Relaxed surfaces of Er2MgSe4 (Pnma)

Miller indices refer to the conventional cell with roughly a = 14.1 Å, b = 8.2 Å, c = 6.6 Å. A slab's termination, or an adsorbate's site, needn't be the most stable one. Unless it was free, the lattice is the bulk crystal's, which may come from another functional.

A (101) slab (16 Er, 8 Mg and 32 Se atoms), relaxed in r2SCAN+rVV10 with the first 18 atoms held:
56
Lattice="8.0701 0 0 0 15.4303 0 0 0 27.5297" pbc="T T F"
Se 6.053 13.765 11.815
Er 6.053 3.327 12.315
Er 6.053 11.016 12.37
Se 6.053 8.196 12.583
Mg 2.018 5.31 12.671
Se 2.018 7.89 12.71
Se 4.061 1.445 13.182
Se 8.044 1.445 13.182
Mg 2.018 12.52 13.709
Mg 6.053 15.389 13.821
Se 0.026 11.033 14.348
Se 4.009 11.033 14.348
Se 6.053 4.589 14.82
Se 2.018 4.283 14.946
Mg 6.053 7.169 14.858
Er 2.018 1.463 15.16
Er 2.018 9.151 15.215
Se 2.018 14.144 15.715
Mg 2.018 15.242 7.81
Se 0.025 13.881 8.312
Se 4.01 13.881 8.312
Se 6.053 7.611 8.726
Se 2.018 7.098 8.768
Mg 6.053 10.074 8.954
Se 2.018 1.739 9.417
Er 2.018 4.506 9.468
Er 2.018 12.378 9.506
Se 6.053 1.88 9.902
Se 0.01 10.571 10.361
Se 4.025 10.571 10.361
Er 4.141 0.09 10.641
Er 7.964 0.09 10.641
Er 0.012 7.746 10.638
Er 4.023 7.746 10.638
Se 4.045 4.926 11.144
Se 8.06 4.926 11.144
Se 2.018 13.951 11.667
Se 6.053 13.958 15.863
Se 0.01 7.553 16.385
Se 4.025 7.553 16.385
Er 4.047 4.732 16.892
Er 8.058 4.732 16.892
Er 0.106 12.389 16.889
Er 3.929 12.389 16.889
Se 4.045 1.908 17.168
Se 8.06 1.908 17.168
Se 2.018 10.599 17.627
Er 6.053 0.101 18.024
Er 6.053 7.973 18.062
Se 6.053 10.739 18.113
Mg 2.018 2.405 18.576
Se 2.018 4.868 18.804
Se 6.053 5.38 18.762
Se 4.06 14.028 19.218
Se 8.046 14.028 19.218
Mg 6.053 12.668 19.72

A (101) slab (16 Er, 8 Mg and 32 Se atoms), relaxed in r2SCAN+rVV10 with the first 18 atoms held:
56
Lattice="8.0701 0 0 0 15.4303 0 0 0 27.3055" pbc="T T F"
Se 6.053 1.286 11.703
Er 6.053 6.279 12.203
Er 6.053 13.967 12.257
Se 6.053 11.148 12.471
Mg 2.018 8.261 12.559
Se 2.018 10.842 12.598
Se 4.061 4.397 13.07
Se 8.044 4.397 13.07
Mg 2.018 0.041 13.597
Mg 6.053 2.91 13.709
Se 0.026 13.985 14.236
Se 4.009 13.985 14.236
Se 6.053 7.54 14.708
Mg 6.053 10.121 14.746
Se 2.018 7.234 14.834
Er 2.018 4.414 15.048
Er 2.018 12.103 15.103
Se 2.018 1.665 15.603
Se 4.05 1.435 8.288
Se 8.055 1.435 8.288
Se 6.053 10.128 8.648
Se 2.018 10.071 8.675
Mg 6.053 0.089 9.206
Se 2.018 4.767 9.342
Er 2.018 7.438 9.33
Mg 6.053 7.733 9.289
Er 2.018 15.384 9.369
Se 6.053 5.076 9.641
Se 4.145 13.609 10.179
Se 7.96 13.609 10.179
Er 0.009 3.136 10.417
Er 4.026 3.136 10.417
Er 4.038 10.876 10.464
Er 8.067 10.876 10.464
Se 4.055 7.934 11.047
Se 8.05 7.934 11.047
Se 2.018 1.539 11.565
Se 6.053 1.412 15.741
Se 0.02 10.448 16.259
Se 4.015 10.448 16.259
Er 0.003 7.506 16.842
Er 4.032 7.506 16.842
Er 4.044 15.245 16.888
Er 8.061 15.245 16.888
Se 0.11 4.772 17.126
Se 3.925 4.772 17.126
Se 2.018 13.305 17.665
Er 6.053 2.998 17.936
Mg 2.018 10.648 18.016
Er 6.053 10.944 17.976
Se 6.053 13.615 17.963
Mg 2.018 2.863 18.1
Se 6.053 8.31 18.63
Se 2.018 8.254 18.657
Se 0.015 1.517 19.018
Se 4.02 1.517 19.018

A (121) slab (32 Er, 16 Mg and 64 Se atoms), relaxed in r2SCAN+rVV10 with the first 50 atoms held:
112
Lattice="15.4303 0 0 -5.9028 14.5756 0 0 0 29.3222" pbc="T T F"
Se -4.617 11.542 11.901
Er 0.376 11.958 12.178
Er 8.064 12.004 12.208
Se 5.245 12.182 12.327
Mg 5.31 4.967 12.376
Se 7.89 4.999 12.397
Se 10.536 1.906 12.794
Se 7.585 9.223 12.751
Er 0 2.234 12.981
Er 7.715 2.234 12.981
Mg 12.52 5.831 12.95
Er -2.951 9.522 12.981
Er 4.764 9.522 12.981
Mg -2.993 13.212 13.012
Se 4.894 2.562 13.168
Se 1.943 9.821 13.211
Se 4.283 6.862 13.635
Se 1.637 14.044 13.565
Mg 4.218 14.076 13.587
Er 1.463 7.04 13.754
Er 9.151 7.085 13.784
Se -1.286 7.502 14.061
Se 1.755 0.479 14.237
Se -1.506 11.578 14.317
Se 1.445 4.261 14.36
Se 11.033 5.261 14.962
Se 8.082 12.52 15.006
Se 10.724 9.043 15.085
Se 13.765 2.02 15.261
Er 3.327 2.436 15.538
Er 11.016 2.482 15.569
Se 8.196 2.66 15.687
Mg 2.358 10.021 15.736
Se 4.939 10.053 15.757
Se 4.633 14.276 16.111
Se 7.585 6.96 16.154
Er 0 0 16.341
Er 7.715 0 16.341
Er -2.951 7.288 16.341
Er 4.764 7.288 16.341
Mg 9.569 10.885 16.31
Mg -0.041 3.691 16.372
Se 1.943 7.616 16.528
Se 4.894 0.299 16.572
Se 4.589 4.522 16.925
Mg 7.169 4.555 16.947
Se 1.331 11.916 16.995
Er -1.488 12.094 17.114
Er 6.2 12.139 17.144
Se -4.238 12.556 17.421
Se 1.402 6.612 7.726
Se 14.04 2.453 8.224
Se -2.13 6.642 8.3
Se 2.541 0.11 8.577
Se 8.296 7.046 8.737
Se 4.973 14.477 8.92
Se 10.254 3.738 9.278
Er -0.336 4.718 9.319
Er 10.869 6.311 9.304
Mg -0.278 8.083 9.256
Mg 0.345 1.094 9.478
Se 7.614 11.389 9.512
Er 7.692 4.545 9.715
Er 3.068 6.776 9.722
Er 4.886 11.864 9.691
Mg 2.624 14.488 9.72
Se 4.845 4.674 9.804
Er -2.953 12.346 9.852
Se 2.047 12.081 9.95
Mg 7.269 8.949 10.141
Se 4.599 9.017 10.147
Se 6.995 1.853 10.178
Er 12.225 1.92 10.27
Er 4.069 1.917 10.414
Se -1.347 10.173 10.568
Se 1.596 3.026 10.772
Se 0.806 6.691 11.181
Se -1.329 13.912 11.297
Se 14.252 0.188 11.463
Se 13.596 4.01 11.635
Se 11 7.516 11.711
Se 1.479 2.006 17.611
Se -1.117 5.512 17.687
Se -1.773 9.334 17.859
Se 7.905 10.185 18.025
Se 11.673 2.831 18.141
Se 10.883 6.496 18.55
Se 7.923 13.925 18.755
Er 8.41 7.605 18.908
Er 0.254 7.602 19.053
Se 5.484 7.669 19.144
Se 7.88 0.505 19.175
Mg 5.21 0.573 19.182
Se 4.529 12.017 19.372
Se 7.634 4.848 19.519
Er 9.53 11.751 19.47
Er 9.411 2.746 19.6
Er 4.787 4.977 19.608
Mg 3.952 9.609 19.602
Er 1.69 12.234 19.631
Mg -3.297 8.427 19.844
Se -1.038 12.708 19.81
Er 1.61 3.211 20.018
Er 12.815 4.804 20.003
Se 2.225 5.784 20.044
Mg 12.757 1.439 20.066
Se 1.603 9.62 20.402
Se 4.183 2.476 20.585
Se 9.937 9.412 20.745
Se -0.822 2.88 21.022
Se -1.561 7.069 21.099
Se 11.077 2.91 21.596

A (001) slab (16 Er, 8 Mg and 32 Se atoms), relaxed in r2SCAN+rVV10:
56
Lattice="8.0701 0 0 0 13.8763 0 0 0 30.9972" pbc="T T F"
Mg 2.018 12.56 7.934
Se 2.018 1.047 8.709
Se 0.027 11.428 8.926
Se 4.008 11.428 8.926
Se 6.053 1.584 9.08
Er 4.063 0.037 10.291
Er 8.042 0.037 10.291
Er 2.018 10.575 10.646
Mg 6.053 8.538 10.976
Er 6.053 3.372 11.063
Se 6.053 6.073 11.688
Se 6.053 12.68 12.012
Se 2.018 12.892 11.983
Se 2.018 5.527 12.223
Se 0.01 9.318 12.201
Se 4.025 9.318 12.201
Se 4.055 2.135 12.326
Se 8.05 2.135 12.326
Mg 6.053 0.883 13.444
Er 0.06 6.852 13.617
Er 3.975 6.852 13.617
Er 6.053 10.606 13.845
Er 2.018 3.318 13.913
Mg 2.018 12.744 14.469
Se 6.053 8.064 15.075
Se 2.018 8.042 15.266
Se 4.039 4.634 15.412
Se 8.066 4.634 15.412
Se 4.039 11.573 15.585
Se 8.066 11.573 15.585
Se 2.018 1.104 15.731
Se 6.053 1.125 15.922
Mg 2.018 5.806 16.529
Er 2.018 10.256 17.084
Er 6.053 3.667 17.153
Er 0.06 13.79 17.381
Er 3.975 13.79 17.381
Mg 6.053 7.821 17.553
Se 4.055 9.073 18.671
Se 8.05 9.073 18.671
Se 0.01 2.379 18.797
Se 4.025 2.379 18.797
Se 2.018 12.466 18.774
Se 6.053 5.742 18.985
Se 2.018 5.954 19.014
Se 6.053 13.011 19.31
Er 6.053 10.31 19.934
Mg 6.053 1.6 20.021
Er 2.018 3.637 20.352
Er 4.063 6.975 20.706
Er 8.042 6.975 20.706
Se 6.053 8.522 21.917
Se 0.027 4.49 22.071
Se 4.008 4.49 22.071
Se 2.018 7.985 22.289
Mg 2.018 5.622 23.063

A (110) slab (16 Er, 8 Mg and 32 Se atoms), relaxed in r2SCAN+rVV10 with the first 18 atoms held:
56
Lattice="6.7484 0 0 0 16.0524 0 0 0 28.2034" pbc="T T F"
Er 3.344 10.198 12.249
Er 3.374 5.998 12.358
Er 0 14.024 12.358
Er 3.405 1.798 12.466
Mg 6.172 8.148 13.441
Se 1.802 3.934 13.527
Se 1.918 8.086 13.477
Se 1.572 11.987 13.573
Se 1.703 15.923 13.587
Se 5.078 6.127 14.616
Se 4.947 10.063 14.631
Se 5.176 2.064 14.676
Se 5.292 13.964 14.727
Mg 2.797 13.902 14.762
Er 0.03 4.2 15.737
Er 0 0 15.846
Er 3.374 8.026 15.846
Er 6.718 11.852 15.954
Se 5.668 9.815 7.589
Se 5.479 2.245 7.71
Se 5.351 14.085 7.745
Se 4.789 6.313 7.9
Mg 3.728 8.56 8.648
Er 3.823 3.893 8.885
Er 6.643 11.965 8.92
Er 6.612 0.217 8.962
Er 6.738 7.777 9.123
Se 1.858 9.895 9.803
Mg 3.987 14.097 9.879
Se 1.989 1.923 10.017
Se 1.808 5.842 9.996
Se 1.493 14.04 9.988
Mg 0.688 3.812 11.145
Se 4.964 8.102 11.21
Se 5.091 12.076 11.161
Se 5.13 16.003 11.256
Se 4.935 3.928 11.374
Se 1.561 2.07 16.83
Se 1.756 6.047 16.947
Se 1.717 9.974 17.042
Se 1.59 13.948 16.993
Mg 4.062 2.185 17.059
Se 5.182 0.155 18.207
Se 5.363 4.075 18.186
Se 4.867 8.01 18.216
Mg 0.613 7.953 18.324
Se 5.232 12.155 18.4
Er 3.363 14.273 19.08
Er 3.238 5.781 19.242
Er 0.449 2.104 19.319
Er 3.269 10.085 19.283
Mg 0.354 13.49 19.555
Se 1.415 15.737 20.303
Se 2.105 3.753 20.493
Se 1.976 7.965 20.459
Se 2.293 12.235 20.614

A (010) slab (16 Er, 8 Mg and 32 Se atoms), relaxed in r2SCAN+rVV10 with the first 22 atoms held:
56
Lattice="6.7484 0 0 0 13.8763 0 0 0 31.4726" pbc="T T F"
Se 1.456 1.243 13.719
Mg 3.951 1.314 13.719
Er 0.03 3.685 13.719
Se 5.078 5.915 13.719
Se 1.918 8.181 13.719
Mg 6.172 8.253 13.719
Er 3.344 10.623 13.719
Se 5.045 12.853 13.719
Er 0 0 15.736
Se 5.176 2.372 15.71
Er 3.374 6.938 15.736
Se 4.947 9.31 15.71
Se 1.802 4.566 15.763
Se 1.572 11.504 15.763
Se 1.703 1.023 17.754
Er 3.405 3.253 17.754
Mg 0.577 5.624 17.754
Se 4.83 5.695 17.754
Se 1.671 7.961 17.754
Er 6.718 10.191 17.754
Mg 2.797 12.562 17.754
Se 5.292 12.633 17.754
Se 5.913 8.523 7.643
Se 2.043 4.887 7.656
Er 3.726 6.991 8.053
Mg 0.437 6.501 8.878
Se 5.523 12.583 9.396
Se 1.833 1.076 9.64
Se 2.109 8.336 9.715
Er 6.624 10.139 9.822
Er 3.053 3.486 9.91
Se 5.01 5.544 9.908
Mg 3.264 13.016 10.291
Er 0.041 0.066 11.51
Se 1.656 11.552 11.623
Se 5.121 2.358 11.688
Se 1.568 4.829 11.669
Er 3.38 6.898 11.786
Se 4.967 9.306 11.774
Er 0.006 0.04 19.687
Se 1.593 11.508 19.698
Se 4.942 2.109 19.804
Se 1.747 4.58 19.785
Se 5.03 9.263 19.85
Er 3.415 6.872 19.962
Mg 6.638 7.798 21.181
Se 1.636 1.394 21.564
Er 6.427 3.452 21.562
Er 3.25 10.676 21.65
Se 5.207 5.862 21.832
Se 5.483 12.478 21.758
Se 2.149 8.231 22.076
Mg 3.811 0.437 22.594
Er 0.352 13.824 23.419
Se 5.418 2.051 23.817
Se 2.539 12.291 23.829

A (100) slab (8 Er, 4 Mg and 16 Se atoms), relaxed in r2SCAN+rVV10 with the first 12 atoms held:
28
Lattice="6.7484 0 0 0 8.0701 0 0 0 28.7241" pbc="T T F"
Se 5.078 2.018 11.916
Se 4.83 6.053 12.136
Mg 0.577 6.053 12.207
Se 1.802 4.061 13.265
Se 1.802 8.044 13.265
Er 0.03 2.018 14.146
Er 3.405 6.053 14.578
Se 5.176 0.026 15.459
Se 5.176 4.009 15.459
Mg 3.951 2.018 16.517
Se 1.456 2.018 16.588
Se 1.703 6.053 16.808
Se 4.662 0.098 8.439
Se 4.662 3.937 8.439
Er 5.831 6.053 9.354
Mg 5.977 2.018 9.452
Se 1.694 2.018 9.701
Se 1.7 6.053 9.88
Er 3.225 0.16 10.85
Er 3.225 3.875 10.85
Er 6.599 4.195 17.874
Er 6.599 7.91 17.874
Se 5.074 2.018 18.844
Se 5.069 6.053 19.023
Mg 2.602 6.053 19.272
Er 2.457 2.018 19.37
Se 1.287 4.133 20.285
Se 1.287 7.972 20.285

A (121) slab (32 Er, 16 Mg and 64 Se atoms), relaxed in r2SCAN+rVV10:
112
Lattice="15.4303 0 0 -5.9028 14.5756 0 0 0 29.5684" pbc="T T F"
Se -1.346 11.565 8.008
Se 11.003 7.505 8.224
Se 14.143 0.184 8.304
Se 10.47 11.466 8.533
Se 5.147 12.184 8.821
Se 7.881 5.042 9.022
Er 7.938 12.195 9.174
Se 7.471 9.304 9.432
Er -3.135 9.685 9.398
Mg -3.147 12.916 9.468
Se 10.531 1.996 9.578
Mg 12.329 6.037 9.665
Mg 5.545 4.976 9.809
Er -0.116 1.783 9.936
Er 7.834 2.44 9.861
Er 4.904 9.766 9.947
Se 4.997 2.566 9.983
Se 1.943 9.685 10.118
Er 0.222 11.823 10.086
Er 9.088 7.224 10.248
Mg 4.288 14.113 10.166
Se 4.164 6.987 10.331
Se 1.617 14.182 10.252
Se -1.257 7.569 10.539
Se 1.319 4.159 10.875
Er 1.421 6.982 10.925
Se 1.859 0.304 11.009
Se -2.063 11.504 11.467
Se 11.081 5.284 11.688
Se 10.721 9.053 11.692
Se 8.215 12.608 11.877
Se 13.778 1.902 12.158
Er 3.408 2.378 12.202
Er 11.007 2.488 12.232
Se 8.213 2.68 12.531
Mg 2.419 9.96 12.65
Se 4.969 10.056 12.673
Se 7.568 6.898 12.774
Se 4.632 14.247 12.774
Er -2.884 7.397 12.918
Er 7.751 0.003 13.054
Mg -0.013 3.667 13.072
Er 4.847 7.251 13.095
Mg 9.671 10.851 13.081
Se 4.917 0.269 13.349
Er -5.74 14.561 13.315
Se 2.018 7.561 13.481
Se 4.531 4.535 13.687
Mg 7.116 4.551 13.725
Se 1.276 11.918 13.698
Er 6.3 12.254 13.837
Er -1.543 12.094 14.08
Se -1.222 5.53 14.236
Se 1.534 2.148 14.422
Se -4.262 12.503 14.427
Se -1.484 9.298 14.526
Se 8.06 10.332 15.043
Se 10.944 2.906 15.147
Se 10.838 7.126 15.141
Se 7.798 14.1 15.332
Er 8.119 7.535 15.488
Er 0.276 7.375 15.731
Mg 5.362 0.503 15.844
Se 7.948 0.519 15.881
Se 5.3 7.711 15.87
Se 4.558 12.068 16.088
Se 7.562 4.785 16.22
Er 12.316 5.068 16.254
Mg 12.492 1.387 16.496
Er 4.728 5.051 16.515
Mg -3.095 8.778 16.487
Er 1.729 12.378 16.474
Er 9.46 12.232 16.651
Se 1.944 5.382 16.795
Se -0.992 12.731 16.795
Se 1.607 9.574 16.896
Mg 4.157 9.669 16.918
Se 4.266 2.374 17.037
Er 1.472 2.565 17.337
Er 9.071 2.675 17.367
Se 14.131 3.151 17.41
Se -1.639 7.021 17.691
Se -4.145 10.576 17.877
Se -4.505 14.345 17.881
Se 8.639 8.126 18.102
Se 10.62 4.75 18.56
Er 5.155 12.647 18.643
Se 11.16 0.895 18.694
Se 7.833 12.06 19.03
Se 2.412 12.642 19.238
Se 4.959 5.447 19.317
Er -2.512 12.405 19.32
Mg 2.288 5.517 19.402
Er 6.354 7.807 19.483
Se 4.634 9.944 19.451
Se 7.482 2.487 19.585
Er 12.595 3.27 19.632
Er 1.672 9.864 19.622
Er 4.645 2.614 19.707
Mg 6.934 0.078 19.76
Mg 9.677 13.592 19.904
Se 1.948 3.058 19.991
Mg 9.723 6.713 20.1
Se -0.895 10.325 20.137
Er 9.711 9.945 20.17
Er -1.362 7.434 20.395
Se 4.598 0.012 20.546
Se 1.429 7.445 20.748
Se 11.536 8.163 21.036
Se -1.664 4.87 21.264
Se -4.426 12.124 21.344
Se 7.922 8.064 21.56

A (101) slab (24 Er, 12 Mg and 48 Se atoms), relaxed in r2SCAN+rVV10 with the first 34 atoms held:
84
Lattice="8.0701 0 0 0 15.4303 0 0 0 33.5985" pbc="T T F"
Se 4.061 1.445 13.182
Se 8.044 1.445 13.182
Mg 2.018 12.52 13.709
Mg 6.053 15.389 13.821
Se 0.026 11.033 14.348
Se 4.009 11.033 14.348
Se 6.053 4.589 14.82
Se 2.018 4.283 14.946
Mg 6.053 7.169 14.858
Er 2.018 1.463 15.16
Er 2.018 9.151 15.215
Se 2.018 14.144 15.715
Se 6.053 14.233 16.033
Se 4.061 7.585 16.422
Se 8.044 7.585 16.422
Er 0 4.764 16.799
Er 4.035 4.764 16.799
Er 0 12.479 16.799
Er 4.035 12.479 16.799
Se 0.026 1.943 17.176
Se 4.009 1.943 17.176
Se 2.018 10.724 17.565
Se 6.053 10.814 17.884
Er 6.053 0.376 18.384
Er 6.053 8.064 18.438
Mg 2.018 2.358 18.74
Se 6.053 5.245 18.652
Se 2.018 4.939 18.779
Se 4.061 13.924 19.251
Se 8.044 13.924 19.251
Mg 2.018 9.569 19.778
Mg 6.053 12.437 19.89
Se 0.026 8.082 20.417
Se 4.009 8.082 20.417
Mg 2.018 15.255 7.791
Se 0.026 13.896 8.302
Se 4.009 13.896 8.302
Se 6.053 7.682 8.667
Se 2.018 7.004 8.794
Mg 6.053 10.15 8.951
Se 2.018 1.737 9.425
Er 2.018 12.385 9.503
Er 2.018 4.482 9.705
Se 6.053 1.899 9.892
Se 0.004 10.6 10.371
Se 4.031 10.6 10.371
Er 4.135 0.099 10.627
Er 7.97 0.099 10.627
Er 4.044 7.759 10.591
Er 8.061 7.759 10.591
Se 0.001 5.003 11.367
Se 4.034 5.003 11.367
Se 2.018 13.959 11.669
Se 6.053 13.786 11.781
Er 6.053 3.223 12.338
Er 6.053 11.02 12.414
Se 6.053 8.192 12.537
Se 2.018 8.144 12.622
Mg 2.018 5.643 12.889
Mg 6.053 3.885 20.709
Se 6.053 1.384 20.976
Se 2.018 1.335 21.062
Er 2.018 13.938 21.185
Er 2.018 6.305 21.261
Se 2.018 11.172 21.817
Se 6.053 10.999 21.93
Se 4.036 4.524 22.231
Se 8.069 4.524 22.231
Er 0.009 1.768 23.008
Er 4.026 1.768 23.008
Er 0.1 9.428 22.971
Er 3.935 9.428 22.971
Se 4.04 14.357 23.227
Se 8.066 14.357 23.227
Se 2.018 7.629 23.707
Er 6.053 5.045 23.893
Er 6.053 12.573 24.096
Se 6.053 7.791 24.173
Mg 2.018 14.808 24.648
Se 6.053 2.524 24.805
Se 2.018 1.845 24.932
Se 4.061 11.061 25.296
Se 8.044 11.061 25.296
Mg 6.053 9.703 25.807
